Relaxed point defects in Zr3As4Pt4 (P-43m)

Each is one defect in a periodic cell, named by the atoms that it adds and removes. Nearby atoms may have rearranged, and its site needn't be the most stable one. Unless it was free, the lattice is the bulk crystal's, which may come from another functional.

One interstitial He atom (As8HePt8Zr6), relaxed in r2SCAN with the lattice free:
23
Lattice="-6.1322 -6.1322 0 0 6.1322 6.1322 12.2644 12.2646 -12.2646" pbc="T T T"
Zr 9.212 9.213 -12.177
Pt 4.555 4.555 -10.583
Pt 7.738 7.737 -10.583
As 6.146 6.146 -9.093
Zr 6.144 9.213 -9.108
Zr 9.212 12.281 -9.108
Pt 7.738 10.687 -7.633
Pt 10.709 13.849 -7.612
Zr 3.08 3.08 -6.039
As 3.096 6.146 -6.042
As 6.146 9.197 -6.042
He 6.147 12.278 -6.041
Pt -1.556 -1.556 -4.472
Pt 1.584 1.584 -4.472
As -3.052 -3.052 -2.976
As 0.014 0.014 -2.991
Zr 0.017 3.08 -2.976
Zr 3.08 6.144 -2.976
As 3.081 9.212 -2.976
Pt 1.584 4.577 -1.479
Pt 4.555 7.737 -1.501
As -3.067 0.014 0.09
As 0.014 3.095 0.09
